Relaxed structures from a DFT study of these cases:
- a Si dangling bond (backed by two Si and one O) with Sb in place of the Si near the interface of HfO2 on Si(001)
- a Si dangling bond (backed by two Si and one O) near the interface of HfO2 on Si(001)

They can include metastable forms and reference structures, such as a clean host or a free molecule. Learned potentials proposed many of the starting structures, and made any amorphous part.

A periodic cell (H3Hf39O90SbSi103, charge -2), relaxed in r2SCAN:
236
Lattice="10.8885 0 0 0 10.8885 0 -0.3885 -0.5417 31.6355" pbc="T T T"
O 1.446 9.445 0.148
O 6.612 9.691 0.095
O 1.256 4.224 0.284
Si 7.706 8.459 0.418
Si 0.215 10.509 0.391
Si 2.431 3.105 0.572
Si 0.016 5.246 0.633
Si 5.535 10.859 0.568
Si 5.907 5.006 0.712
Si 2.499 8.313 0.697
Si 7.55 3.235 0.785
Si 1.262 1.364 1.699
Si 9.415 9.521 1.734
Si 4.046 4.145 1.921
Si 1.21 6.823 1.938
Si 6.749 6.85 1.894
Si 4.021 9.604 1.903
Si 6.679 1.439 1.988
Si 9.379 4.106 1.976
Si 8.137 0.041 3.187
Si 2.613 0.089 3.198
Si 10.795 2.673 3.185
Si 5.355 8.199 3.245
Si 10.722 8.209 3.228
Si 5.292 2.752 3.343
Si 2.657 5.51 3.256
Si 8.111 5.557 3.32
Si 9.452 1.379 4.604
Si 1.271 4.094 4.55
Si 6.697 4.162 4.618
Si 3.977 6.877 4.63
Si 1.234 9.595 4.552
Si 6.742 9.581 4.563
Si 3.936 1.394 4.658
Si 9.451 6.881 4.681
Si 5.361 0.035 5.949
Si 8.081 2.777 5.936
Si 2.595 8.241 5.945
Si 10.791 0.037 5.975
Si 2.597 2.778 5.989
Si -0.061 5.473 5.953
Si 5.334 5.509 5.989
Si 8.063 8.244 5.986
Si 1.242 1.413 7.337
Si 6.715 1.424 7.308
Si 3.971 4.141 7.348
Si 9.44 4.135 7.31
Si 1.27 6.854 7.331
Si 6.7 6.881 7.333
Si 3.978 9.577 7.309
Si 9.423 9.587 7.355
Si 2.624 0.057 8.668
Si 8.06 0.075 8.699
Si -0.107 2.782 8.692
Si 5.357 2.776 8.686
Si 2.621 5.507 8.719
Si 8.08 5.515 8.659
Si -0.106 8.21 8.697
Si 5.322 8.221 8.688
Si 3.975 1.411 10.033
Si 6.723 4.172 10.025
Si 1.269 9.584 10.037
Si 6.665 9.607 10.037
Si 9.428 1.438 10.061
Si 1.25 4.132 10.073
Si 3.995 6.858 10.082
Si 9.418 6.855 10.066
Si -0.066 0.082 11.396
Si 5.295 0.056 11.421
Si 2.646 2.771 11.413
Si 8.075 2.831 11.395
Si -0.116 5.486 11.438
Si 5.369 5.493 11.434
Si 2.622 8.233 11.413
Si 8.012 8.232 11.377
Si 6.636 1.512 12.688
Si 9.389 9.62 12.668
Si 1.308 1.42 12.802
Si 4.026 4.098 12.795
Si 9.417 4.144 12.838
Si 1.292 6.841 12.759
Si 6.687 6.891 12.806
Si 3.943 9.578 12.831
Si 8.023 0.174 13.937
Si -0.161 8.22 13.984
Si 2.697 5.477 14.133
Si 2.629 0.068 14.245
Si -0.041 2.784 14.163
Si 5.355 2.755 14.237
Si 8.012 5.501 14.179
Si 5.284 8.21 14.2
Si 6.687 9.749 15.295
Si 9.319 1.497 15.361
Si 9.503 6.82 15.423
Si 1.167 9.502 15.429
Si 1.338 4.152 15.54
Si 6.698 4.163 15.603
Si 4.065 1.339 15.697
Si 3.961 6.813 15.658
Si 8.119 8.379 16.424
Si 10.345 -0.22 16.528
Si 0.374 5.934 16.737
Si 2.01 7.694 16.659
Si 2.922 3.007 16.921
Si 5.46 -0.121 17.071
Sb 8.355 3.037 17.12
Si 5.167 5.243 17.081
O 9.219 9.515 17.17
O 6.987 7.656 17.307
O 4.034 4.085 17.566
O 4.641 9.53 17.849
O 10.62 0.434 18.015
H 2.168 8.121 18.064
O 6.249 0.565 18.281
O 2.365 2.383 18.345
O 0.115 5.546 18.287
O 5.752 5.766 18.531
Hf 5.939 7.953 19.01
Hf 9.241 10.169 19.253
O 7.716 8.929 19.373
Hf 0.989 1.339 19.459
O 1.6 10.211 19.523
O 3.845 7.747 19.617
Hf 3.573 9.847 19.685
O 8.221 0.873 19.844
O 10.58 2.784 19.805
O 8.54 6.097 19.805
O 5.877 2.96 19.918
Hf 10.075 4.791 19.871
O 4.129 0.957 19.989
Hf 3.862 3.102 20.169
O 10.111 8.664 20.247
Hf 6.216 0.856 20.353
Hf 6.789 4.914 20.386
O 2.423 4.495 20.503
O 5.444 9.643 20.514
O 8.455 3.729 20.626
O 10.504 0.312 20.806
O 6.492 7.103 20.753
O 4.773 4.987 21.024
O 2.031 1.93 21.089
Hf 3.277 6.517 21.135
Hf 8.383 7.792 21.136
Hf 9.148 1.957 21.346
O 0.252 5.172 21.508
Hf 0.781 9.488 21.464
O 1.453 7.539 21.58
O 2.843 9.977 21.649
O 7.619 9.753 21.836
O 7.209 1.828 21.982
O 4.043 2.797 22.22
Hf 1.58 3.719 22.268
O 4.364 7.6 22.313
O 6.846 4.913 22.442
O 9.07 6.257 22.399
O 5.216 0.347 22.584
Hf 3.227 0.813 22.646
O 10.61 2.746 22.581
Hf 5.675 9.036 22.638
O 10.076 8.605 22.774
O 3.001 5.317 22.938
Hf 0.092 6.657 22.963
Hf 5.001 4.424 23.188
O 7.366 7.896 23.28
O 0.879 10.448 23.332
O 9.086 0.739 23.37
O 1.991 2.119 23.649
Hf 8.57 9.678 23.673
Hf 6.743 1.399 23.887
O 0.805 4.945 24.031
Hf 7.76 5.953 23.976
Hf 0.156 1.381 24.061
O 6.122 3.198 24.305
O 1.58 7.61 24.339
O 3.218 -0.333 24.422
O 6.624 10.289 24.403
O 5.637 5.915 24.496
O 4.923 8.52 24.694
O 9.874 6.583 24.818
Hf 2.58 5.869 24.914
O 3.63 4.096 25.095
O 8.5 4.357 25.148
Hf 1.582 9.497 25.176
O 5.029 1.323 25.463
O 0.184 2.77 25.516
O 7.907 1.42 25.703
Hf 10.44 4.711 25.729
O 8.821 9.529 25.666
O 0.688 0.328 25.805
Hf 4.768 10.237 25.752
O 7.57 6.933 25.864
Hf 5.591 7.204 26.056
Hf 4.256 2.857 26.457
O 1.348 5.511 26.5
O 3.589 6.723 26.479
Hf 9.34 7.689 26.533
Hf 7.675 3.213 26.706
O 0.289 8.623 26.712
O 3.047 9.367 26.677
O 5.82 4.102 26.855
O 6.173 9.172 26.994
Hf 7.929 -0.16 27.216
Hf 0.379 1.751 27.336
O 9.653 3.285 27.308
O 2.383 2.62 27.371
O 9.842 5.906 27.477
O 9.746 0.396 27.842
O 4.395 0.335 27.864
O 7.038 1.682 27.956
Hf 2.18 6.533 28.057
O 5.974 6.719 28.123
O 8.822 8.796 28.196
O 1.362 0.129 28.523
Hf 3.034 9.83 28.596
O 7.737 4.309 28.677
O 3.551 5.235 28.722
Hf -0.156 9.635 28.659
O 4.641 2.915 28.759
Hf 5.76 4.838 28.828
O 1.612 8.35 28.932
Hf 9.926 4.53 28.983
O 6.923 -0.453 29.106
O 0.391 2.888 29.094
Hf 6.396 8.477 29.131
Hf 5.571 1.122 29.221
Hf 2.366 3.556 29.175
O 1.068 5.274 29.157
O 4.459 8.696 29.397
O 7.501 7.437 30.52
O 10.2 10.176 30.512
O 2.72 2.388 30.746
O 5.417 4.848 30.779
O 4.713 0.265 30.87
O 9.742 5.072 30.901
H 7.406 2.309 30.969
H 2.765 7.082 31.185

A periodic cell (H3Hf39O90SbSi103, charge -1, net moment 1 μB), relaxed in r2SCAN:
236
Lattice="10.8885 0 0 0 10.8885 0 -0.3885 -0.5417 31.6355" pbc="T T T"
O 1.419 9.422 0.149
O 6.588 9.662 0.06
O 1.238 4.205 0.284
Si 7.693 8.439 0.411
Si 0.201 10.5 0.396
Si 5.505 10.827 0.538
Si 2.42 3.094 0.568
Si 0.004 5.23 0.637
Si 5.891 4.995 0.71
Si 2.475 8.29 0.691
Si 7.526 3.218 0.775
Si 1.252 1.349 1.697
Si 9.395 9.508 1.73
Si 4.029 4.132 1.92
Si 1.193 6.803 1.942
Si 6.735 6.834 1.893
Si 4.002 9.579 1.893
Si 6.65 1.413 1.963
Si 9.36 4.084 1.966
Si 8.109 0.023 3.175
Si 2.598 0.067 3.191
Si 10.775 2.654 3.179
Si 5.335 8.178 3.239
Si 10.7 8.191 3.223
Si 5.273 2.728 3.331
Si 2.639 5.491 3.257
Si 8.094 5.533 3.315
Si 1.25 4.074 4.546
Si 1.215 9.575 4.545
Si 9.426 1.358 4.596
Si 6.678 4.135 4.611
Si 3.959 6.857 4.627
Si 6.721 9.562 4.556
Si 3.919 1.372 4.651
Si 9.433 6.859 4.676
Si 5.339 0.012 5.943
Si 8.057 2.751 5.936
Si 10.808 5.452 5.949
Si 2.574 8.22 5.941
Si 10.768 0.016 5.964
Si 2.577 2.755 5.98
Si 5.315 5.485 5.98
Si 8.042 8.223 5.976
Si 1.22 1.391 7.326
Si 6.69 1.395 7.31
Si 3.951 4.118 7.34
Si 9.419 4.112 7.302
Si 1.25 6.832 7.328
Si 6.681 6.858 7.322
Si 3.957 9.555 7.303
Si 9.403 9.564 7.345
Si 8.059 5.492 8.649
Si 2.6 0.035 8.657
Si 8.04 0.043 8.697
Si 5.328 2.753 8.683
Si 10.761 2.759 8.682
Si 2.603 5.482 8.712
Si 5.303 8.196 8.679
Si 10.761 8.189 8.69
Si 3.943 1.386 10.032
Si 6.701 4.151 10.015
Si 1.252 9.562 10.028
Si 6.645 9.569 10.04
Si 9.409 1.412 10.051
Si 1.23 4.107 10.064
Si 3.976 6.836 10.074
Si 9.397 6.829 10.055
Si 5.27 0.028 11.411
Si -0.09 0.055 11.387
Si 2.61 2.744 11.418
Si 8.054 2.808 11.378
Si -0.128 5.47 11.426
Si 5.347 5.467 11.427
Si 2.606 8.214 11.403
Si 7.99 8.186 11.384
Si 6.613 1.491 12.666
Si 1.277 6.826 12.748
Si 9.374 9.583 12.655
Si 1.272 1.385 12.812
Si 3.994 4.081 12.785
Si 9.399 4.123 12.813
Si 6.657 6.849 12.823
Si 3.926 9.554 12.827
Si 7.987 0.131 13.899
Si -0.166 8.203 13.982
Si 2.68 5.47 14.125
Si 2.612 0.041 14.246
Si 5.321 2.724 14.21
Si -0.063 2.784 14.157
Si 8.02 5.472 14.182
Si 5.266 8.191 14.207
Si 9.313 1.414 15.318
Si 6.678 9.726 15.293
Si 9.494 6.815 15.423
Si 1.165 9.471 15.438
Si 1.333 4.142 15.532
Si 6.639 4.144 15.585
Si 4.039 1.327 15.685
Si 3.941 6.798 15.66
Si 8.116 8.371 16.437
Si 10.358 -0.249 16.545
Si 0.357 5.911 16.741
Si 1.997 7.667 16.679
Si 2.909 2.998 16.917
Si 5.469 -0.095 17.052
Sb 8.261 2.908 17.133
Si 5.143 5.248 17.092
O 9.225 9.499 17.178
O 6.981 7.646 17.31
O 4.023 4.076 17.554
O 4.672 9.573 17.861
O 10.61 0.443 18.012
H 2.15 8.083 18.087
O 6.3 0.659 18.197
O 2.341 2.383 18.33
O 0.036 5.467 18.261
O 5.738 5.769 18.531
Hf 5.94 7.97 19.019
Hf 9.249 10.173 19.27
O 7.719 8.947 19.364
Hf 0.989 1.358 19.472
O 1.603 10.228 19.521
O 3.855 7.776 19.616
Hf 3.581 9.879 19.694
O 8.23 0.904 19.817
O 10.572 2.801 19.797
O 8.538 6.105 19.808
O 4.16 0.984 19.937
O 5.897 2.987 19.904
Hf 10.077 4.811 19.935
Hf 3.876 3.119 20.187
Hf 6.232 0.878 20.347
O 10.117 8.671 20.264
Hf 6.795 4.933 20.404
O 2.436 4.508 20.501
O 5.466 9.677 20.503
O 8.46 3.739 20.64
O 10.501 0.323 20.807
O 6.496 7.118 20.751
O 4.783 5.003 21.035
O 2.047 1.938 21.09
Hf 3.293 6.544 21.148
Hf 8.384 7.808 21.152
Hf 9.158 1.959 21.358
O 0.291 5.203 21.532
Hf 0.797 9.507 21.476
O 1.474 7.567 21.586
O 2.863 10.004 21.645
O 7.646 9.774 21.825
O 7.211 1.826 21.972
O 4.046 2.815 22.226
Hf 1.607 3.74 22.286
O 4.381 7.634 22.313
O 6.861 4.935 22.449
O 9.093 6.277 22.395
O 5.215 0.367 22.579
O -0.263 2.766 22.571
Hf 3.224 0.824 22.681
Hf 5.69 9.07 22.651
O 10.107 8.636 22.798
O 3.016 5.345 22.945
Hf 0.115 6.686 22.985
Hf 5.014 4.448 23.204
O 0.919 -0.395 23.321
O 7.387 7.917 23.267
O 9.099 0.764 23.367
O 2.002 2.153 23.664
Hf 8.585 9.699 23.683
Hf 6.749 1.415 23.895
O 0.823 4.965 24.045
Hf 7.782 5.972 23.987
Hf 0.165 1.408 24.069
O 6.133 3.214 24.298
O 1.597 7.633 24.346
O 3.23 -0.315 24.438
O 6.637 10.301 24.386
O 5.659 5.937 24.5
O 4.936 8.544 24.7
O 9.885 6.601 24.822
Hf 2.595 5.889 24.932
O 3.65 4.119 25.1
O 8.512 4.375 25.155
Hf 1.592 9.516 25.197
O 5.042 1.337 25.462
O 0.195 2.791 25.523
O 7.911 1.431 25.705
Hf 10.454 4.731 25.741
O 8.832 9.551 25.671
O 0.689 0.345 25.802
Hf 4.776 10.254 25.774
O 7.586 6.963 25.857
Hf 5.608 7.226 26.065
Hf 4.269 2.871 26.464
O 1.362 5.537 26.514
O 3.605 6.748 26.487
Hf 9.354 7.71 26.544
Hf 7.692 3.224 26.719
O 0.3 8.643 26.715
O 3.051 9.396 26.694
O 5.836 4.111 26.859
O 6.187 9.188 26.998
Hf 7.943 -0.149 27.234
Hf 0.391 1.768 27.345
O 9.669 3.303 27.313
O 2.397 2.637 27.372
O 9.851 5.925 27.482
O 9.759 0.416 27.849
O 4.415 0.347 27.867
O 7.052 1.689 27.966
Hf 2.202 6.557 28.075
O 6.001 6.728 28.119
O 8.834 8.818 28.201
O 1.373 0.151 28.529
Hf 3.052 9.854 28.625
O 7.751 4.317 28.68
O 3.568 5.247 28.721
Hf -0.141 9.656 28.671
O 4.653 2.924 28.759
Hf 5.776 4.851 28.832
O 1.62 8.377 28.941
Hf 9.941 4.548 28.99
O 6.925 -0.446 29.12
O 0.406 2.908 29.096
Hf 6.401 8.481 29.145
Hf 5.583 1.135 29.232
Hf 2.381 3.573 29.18
O 1.084 5.295 29.167
O 4.454 8.661 29.373
O 7.505 7.417 30.515
O 10.197 10.19 30.516
O 2.724 2.394 30.746
O 4.666 0.216 30.831
O 5.412 4.848 30.779
O 9.739 5.075 30.906
H 7.374 2.297 30.954
H 2.737 7.06 31.175

A periodic cell (H3Hf39O90SbSi103, charge -1, net moment 1 μB), relaxed in r2SCAN:
236
Lattice="10.8885 0 0 0 10.8885 0 -0.3885 -0.5417 31.6355" pbc="T T T"
O 1.334 9.355 0.159
O 1.195 4.157 0.273
Si 7.638 8.388 0.39
Si 0.161 10.483 0.404
Si 5.361 10.717 0.433
Si 2.405 3.078 0.553
Si 7.446 3.183 0.745
Si 5.831 4.979 0.726
Si 10.868 5.194 0.654
Si 2.394 8.225 0.699
Si 1.233 1.319 1.686
Si 9.326 9.484 1.701
Si 6.534 1.342 1.852
Si 9.305 4.033 1.933
Si 3.975 4.114 1.935
Si 6.694 6.801 1.902
Si 3.929 9.509 1.889
Si 1.137 6.753 1.977
Si 8.014 -0.012 3.122
Si 2.551 0.024 3.187
Si 10.727 2.61 3.157
Si 5.284 8.132 3.24
Si 10.628 8.159 3.212
Si 5.217 2.666 3.294
Si 2.587 5.45 3.282
Si 8.052 5.479 3.304
Si 1.192 4.024 4.545
Si 1.157 9.531 4.534
Si 6.667 9.524 4.543
Si 3.873 1.325 4.643
Si 9.355 1.311 4.556
Si 6.628 4.072 4.587
Si 3.912 6.814 4.637
Si 9.382 6.813 4.669
Si 5.291 -0.032 5.933
Si 10.699 -0.028 5.938
Si 8.007 2.699 5.919
Si 10.759 5.409 5.941
Si 2.52 8.178 5.934
Si 2.526 2.704 5.969
Si 5.27 5.426 5.966
Si 7.989 8.178 5.96
Si 1.162 1.34 7.307
Si 6.642 1.342 7.303
Si 3.902 4.066 7.33
Si 9.369 4.062 7.284
Si 1.204 6.784 7.323
Si 6.634 6.806 7.307
Si 3.91 9.511 7.291
Si 9.352 9.515 7.333
Si 2.55 -0.013 8.632
Si 8.017 5.442 8.626
Si 7.99 -0.012 8.685
Si 5.277 2.699 8.668
Si 10.71 2.712 8.66
Si 2.559 5.432 8.699
Si 5.255 8.146 8.656
Si 10.713 8.14 8.675
Si 3.886 1.335 10.018
Si 9.361 1.363 10.03
Si 1.177 4.059 10.046
Si 6.659 4.1 9.988
Si 9.356 6.77 10.04
Si 1.212 9.513 10.005
Si 6.6 9.508 10.03
Si 3.935 6.789 10.054
Si -0.132 0.005 11.345
Si 8.016 2.766 11.349
Si 5.223 -0.022 11.381
Si 2.544 2.691 11.396
Si 5.307 5.412 11.386
Si 10.725 5.424 11.41
Si 7.948 8.114 11.364
Si 2.564 8.162 11.375
Si 6.574 1.444 12.625
Si 9.351 9.518 12.604
Si 3.943 4.037 12.732
Si 1.249 6.774 12.737
Si 1.2 1.333 12.799
Si 9.367 4.073 12.798
Si 6.622 6.758 12.809
Si 3.883 9.502 12.797
Si 7.972 0.068 13.805
Si 10.692 8.158 13.943
Si 5.263 2.689 14.13
Si 2.657 5.421 14.091
Si 5.223 8.111 14.149
Si 2.55 -0.014 14.196
Si -0.117 2.743 14.165
Si 8 5.399 14.187
Si 6.674 9.634 15.171
Si 9.248 1.326 15.286
Si 9.476 6.782 15.401
Si 1.12 9.427 15.415
Si 1.32 4.106 15.519
Si 3.975 1.304 15.589
Si 6.56 4.068 15.556
Si 3.917 6.743 15.637
Si 8.117 8.358 16.407
Si 10.334 -0.283 16.534
Si 1.978 7.633 16.649
Si 0.339 5.88 16.708
Si 5.551 -0.014 16.804
Si 2.918 2.973 16.892
Si 5.135 5.223 17.082
Sb 7.9 2.527 17.184
O 9.188 9.492 17.194
O 6.999 7.652 17.319
O 6.563 1.028 17.573
O 4.038 4.03 17.581
O 4.947 9.819 17.949
O 10.602 0.426 18.008
H 2.168 8.073 18.05
O -0.025 5.414 18.22
O 2.367 2.344 18.309
O 5.747 5.758 18.515
Hf 5.971 7.993 19.003
Hf 9.235 10.216 19.285
Hf 0.995 1.388 19.448
O 7.71 8.985 19.4
O 1.666 10.285 19.539
O 3.902 7.865 19.584
Hf 3.667 9.975 19.69
O 10.575 2.83 19.785
O 8.576 6.145 19.844
O 8.111 0.896 19.884
O 4.306 1.045 19.935
O 5.965 3.001 20.012
Hf 10.113 4.85 19.957
Hf 3.926 3.159 20.168
O 10.11 8.735 20.298
Hf 6.824 4.956 20.419
O 2.473 4.551 20.479
O 5.482 9.72 20.61
Hf 6.245 0.888 20.73
O 8.501 3.774 20.659
O 6.512 7.126 20.729
O 10.493 0.369 20.781
O 4.81 5.053 21.031
O 2.078 1.962 21.066
Hf 3.334 6.607 21.129
Hf 8.372 7.844 21.158
Hf 9.21 2.004 21.376
O 0.341 5.269 21.541
Hf 0.854 9.576 21.474
O 1.515 7.638 21.576
O 2.943 10.059 21.635
O 7.618 9.893 21.881
O 7.303 1.929 22.156
O 4.04 2.882 22.22
Hf 1.664 3.801 22.276
O 4.419 7.658 22.328
O 9.136 6.352 22.415
O 6.894 4.957 22.475
O 5.247 0.472 22.624
O -0.222 2.82 22.561
Hf 3.206 0.87 22.72
Hf 5.692 9.112 22.737
O 3.037 5.423 22.932
O 10.181 8.735 22.85
Hf 0.159 6.761 22.994
Hf 5.02 4.522 23.204
O 7.408 7.962 23.24
O 1.063 -0.258 23.27
O 9.212 0.773 23.399
O 2.044 2.25 23.678
Hf 8.616 9.753 23.707
Hf 7.831 6.009 24.008
Hf 0.212 1.476 24.086
Hf 6.788 1.487 24.069
O 0.864 5.039 24.058
O 1.643 7.724 24.344
O 6.012 3.251 24.37
O 6.664 10.356 24.427
O 3.309 -0.254 24.477
O 5.723 5.988 24.512
O 9.937 6.655 24.837
O 4.966 8.587 24.75
Hf 2.622 5.984 24.945
O 3.669 4.228 25.096
O 8.546 4.42 25.208
Hf 1.664 9.579 25.254
O 0.252 2.859 25.54
O 5.124 1.349 25.578
O 8.86 9.616 25.699
O 0.736 0.402 25.798
O 7.988 1.51 25.76
Hf 10.516 4.804 25.765
O 7.651 7.044 25.837
Hf 4.793 10.28 25.879
Hf 5.675 7.256 26.092
Hf 4.37 2.985 26.423
O 1.413 5.654 26.545
O 3.661 6.828 26.489
Hf 9.413 7.774 26.565
O 0.351 8.71 26.723
Hf 7.794 3.284 26.837
O 3.062 9.493 26.777
O 5.934 4.178 26.893
O 6.233 9.202 27.046
Hf 8.009 -0.136 27.306
Hf 0.477 1.826 27.362
O 2.502 2.692 27.356
O 9.771 3.38 27.354
O 9.893 5.993 27.508
O 4.5 0.333 27.934
O 9.821 0.493 27.862
O 7.101 1.7 28.018
Hf 2.333 6.664 28.116
O 6.119 6.732 28.112
O 8.901 8.896 28.213
O 1.437 0.22 28.552
O 7.826 4.326 28.737
O 3.673 5.286 28.684
Hf -0.067 9.72 28.693
O 4.734 2.951 28.774
Hf 3.13 9.932 28.796
Hf 5.856 4.887 28.882
Hf 10.081 4.625 29.021
O 1.646 8.462 28.992
O 0.522 2.975 29.096
O 6.941 -0.445 29.188
Hf 2.496 3.622 29.17
O 1.196 5.368 29.181
O 4.386 8.449 29.243
Hf 6.37 8.478 29.181
Hf 5.641 1.165 29.282
O 7.491 7.363 30.496
O 10.214 10.239 30.518
O 4.435 -0.026 30.648
O 2.775 2.432 30.75
O 5.374 4.868 30.8
H 7.257 2.301 30.896
O 9.773 5.119 30.915
H 2.657 7.003 31.179
O 6.088 9.025 31.58

A periodic cell (H3Hf39O90SbSi103, charge +1, net moment 1 μB), relaxed in r2SCAN:
236
Lattice="10.8885 0 0 0 10.8885 0 -0.3885 -0.5417 31.6355" pbc="T T T"
O 1.336 9.361 0.16
O 1.192 4.157 0.28
Si 7.644 8.393 0.382
Si 0.161 10.486 0.393
Si 5.369 10.724 0.424
Si 2.406 3.081 0.539
Si 10.866 5.197 0.643
Si 7.452 3.188 0.729
Si 5.834 4.98 0.715
Si 2.398 8.228 0.678
Si 1.234 1.322 1.67
Si 9.33 9.487 1.692
Si 6.54 1.35 1.84
Si 9.304 4.036 1.922
Si 3.978 4.115 1.92
Si 6.697 6.804 1.889
Si 3.932 9.512 1.87
Si 1.141 6.757 1.957
Si 8.017 -0.007 3.107
Si 10.729 2.613 3.139
Si 2.553 0.026 3.166
Si 5.284 8.136 3.221
Si 10.632 8.162 3.195
Si 5.221 2.671 3.278
Si 2.588 5.454 3.262
Si 8.052 5.482 3.29
Si 9.357 1.316 4.534
Si 1.192 4.028 4.52
Si 1.159 9.535 4.511
Si 6.667 9.528 4.519
Si 3.875 1.328 4.617
Si 6.629 4.077 4.567
Si 3.912 6.818 4.613
Si 9.384 6.817 4.646
Si 5.291 -0.029 5.915
Si 10.701 -0.025 5.92
Si 2.526 2.708 5.947
Si 8.006 2.702 5.903
Si 5.269 5.431 5.947
Si 10.759 5.411 5.923
Si 2.519 8.182 5.916
Si 7.989 8.182 5.941
Si 1.163 1.346 7.28
Si 6.64 1.346 7.279
Si 3.9 4.07 7.303
Si 9.368 4.067 7.26
Si 1.202 6.788 7.297
Si 6.633 6.81 7.281
Si 3.909 9.516 7.267
Si 9.351 9.519 7.308
Si 2.549 -0.008 8.62
Si 10.712 2.717 8.646
Si 8.012 5.444 8.614
Si 5.254 8.151 8.642
Si 7.988 -0.008 8.674
Si 5.275 2.704 8.656
Si 2.555 5.434 8.685
Si 10.711 8.144 8.662
Si 3.884 1.343 10
Si 9.362 1.369 10.008
Si 1.177 4.061 10.028
Si 6.654 4.101 9.971
Si 3.932 6.792 10.031
Si 9.35 6.776 10.019
Si 1.208 9.519 9.985
Si 6.598 9.511 10.011
Si -0.135 0.011 11.345
Si 8.014 2.769 11.348
Si 5.221 -0.019 11.382
Si 2.541 2.695 11.4
Si 5.301 5.417 11.384
Si 10.716 5.426 11.408
Si 7.942 8.117 11.366
Si 2.56 8.167 11.367
Si 6.575 1.446 12.619
Si 9.349 9.519 12.597
Si 3.937 4.047 12.727
Si 1.24 6.782 12.719
Si 1.194 1.339 12.794
Si 9.359 4.077 12.792
Si 6.617 6.76 12.802
Si 3.877 9.505 12.785
Si 7.972 0.071 13.839
Si 10.689 8.165 13.965
Si 5.271 2.7 14.146
Si 2.643 5.43 14.106
Si 2.545 -0.014 14.204
Si -0.129 2.743 14.173
Si 7.989 5.4 14.202
Si 5.212 8.113 14.157
Si 6.659 9.63 15.173
Si 9.24 1.345 15.313
Si 9.463 6.783 15.406
Si 1.12 9.432 15.434
Si 1.301 4.106 15.511
Si 3.969 1.311 15.572
Si 6.566 4.072 15.578
Si 3.905 6.755 15.642
Si 8.1 8.361 16.448
Si 10.327 -0.275 16.563
Si 0.329 5.879 16.735
Si 1.973 7.641 16.678
Si 5.534 -0.016 16.824
Si 2.901 2.97 16.9
Si 5.123 5.233 17.098
Sb 7.888 2.526 17.245
O 9.176 9.494 17.19
O 6.963 7.652 17.316
O 4.017 4.039 17.535
O 6.554 1.032 17.555
O 4.921 9.822 17.937
O 10.588 0.425 18.025
H 2.167 8.068 18.08
O -0.029 5.4 18.229
O 2.343 2.318 18.282
O 5.723 5.761 18.524
Hf 5.96 7.986 19.047
Hf 9.234 10.215 19.318
O 7.717 8.972 19.391
Hf 0.999 1.391 19.481
O 1.658 10.281 19.541
O 3.895 7.861 19.586
Hf 3.656 9.974 19.712
O 10.569 2.827 19.786
O 8.569 6.131 19.836
O 8.108 0.902 19.879
O 4.325 1.035 19.935
O 5.983 3.002 20.001
Hf 10.107 4.844 19.989
Hf 3.953 3.148 20.239
O 10.115 8.724 20.302
O 2.486 4.535 20.492
Hf 6.832 4.94 20.455
O 5.49 9.694 20.597
O 8.509 3.768 20.694
O 6.516 7.113 20.747
O 10.489 0.364 20.792
Hf 6.252 0.852 20.754
O 2.093 1.956 21.079
O 4.82 5.037 21.059
Hf 3.33 6.594 21.147
Hf 8.382 7.839 21.172
Hf 9.207 1.992 21.404
O 0.354 5.269 21.548
Hf 0.854 9.566 21.489
O 1.521 7.632 21.582
O 2.944 10.049 21.641
O 7.627 9.894 21.866
O 7.293 1.916 22.168
O 4.073 2.853 22.256
Hf 1.661 3.8 22.299
O 4.419 7.651 22.331
O 9.141 6.342 22.407
O 6.904 4.94 22.497
O 5.243 0.432 22.628
O -0.218 2.817 22.565
Hf 3.202 0.847 22.753
O 10.183 8.731 22.849
Hf 5.696 9.096 22.755
O 3.041 5.416 22.941
Hf 0.163 6.759 23.005
Hf 5.028 4.518 23.238
O 7.423 7.963 23.238
O 1.072 -0.256 23.27
O 9.221 0.772 23.391
O 2.046 2.247 23.688
Hf 8.621 9.755 23.715
Hf 7.843 6.008 24.019
Hf 0.214 1.472 24.099
Hf 6.783 1.483 24.088
O 0.867 5.034 24.062
O 1.64 7.721 24.348
O 6.027 3.255 24.41
O 6.681 10.348 24.43
O 3.303 -0.268 24.493
O 5.732 5.993 24.515
O 9.936 6.654 24.836
O 4.973 8.587 24.751
Hf 2.624 5.983 24.955
O 3.677 4.229 25.099
O 8.553 4.42 25.207
Hf 1.66 9.568 25.273
O 0.257 2.856 25.547
O 5.117 1.338 25.566
O 8.881 9.617 25.699
O 0.733 0.394 25.803
O 7.999 1.509 25.756
Hf 10.519 4.798 25.77
O 7.655 7.047 25.839
Hf 4.792 10.273 25.891
Hf 5.678 7.254 26.1
Hf 4.378 2.981 26.424
O 1.414 5.651 26.548
O 3.663 6.829 26.491
Hf 9.413 7.77 26.572
O 0.359 8.697 26.742
Hf 7.793 3.289 26.832
O 3.065 9.482 26.788
O 5.933 4.188 26.897
O 6.239 9.203 27.045
Hf 8.016 -0.131 27.303
Hf 0.481 1.825 27.369
O 2.507 2.695 27.352
O 9.77 3.377 27.355
O 9.894 5.988 27.507
O 4.497 0.336 27.929
O 9.824 0.492 27.867
O 7.093 1.703 28.002
Hf 2.326 6.667 28.118
O 6.123 6.737 28.113
O 8.897 8.895 28.214
O 1.438 0.22 28.557
O 7.826 4.326 28.737
O 3.672 5.296 28.687
Hf -0.064 9.719 28.692
O 4.734 2.956 28.772
Hf 3.132 9.932 28.803
Hf 5.858 4.893 28.877
Hf 10.079 4.623 29.018
O 1.654 8.464 29.007
O 0.526 2.978 29.098
O 6.946 -0.435 29.186
Hf 2.501 3.628 29.161
O 1.193 5.371 29.185
Hf 6.386 8.486 29.171
Hf 5.64 1.17 29.271
O 4.407 8.469 29.259
O 7.501 7.368 30.496
O 10.204 10.243 30.516
O 4.44 -0.011 30.653
O 2.779 2.436 30.745
O 5.367 4.874 30.798
H 7.282 2.304 30.889
O 9.763 5.121 30.914
H 2.662 7.005 31.162
O 6.102 9.035 31.593
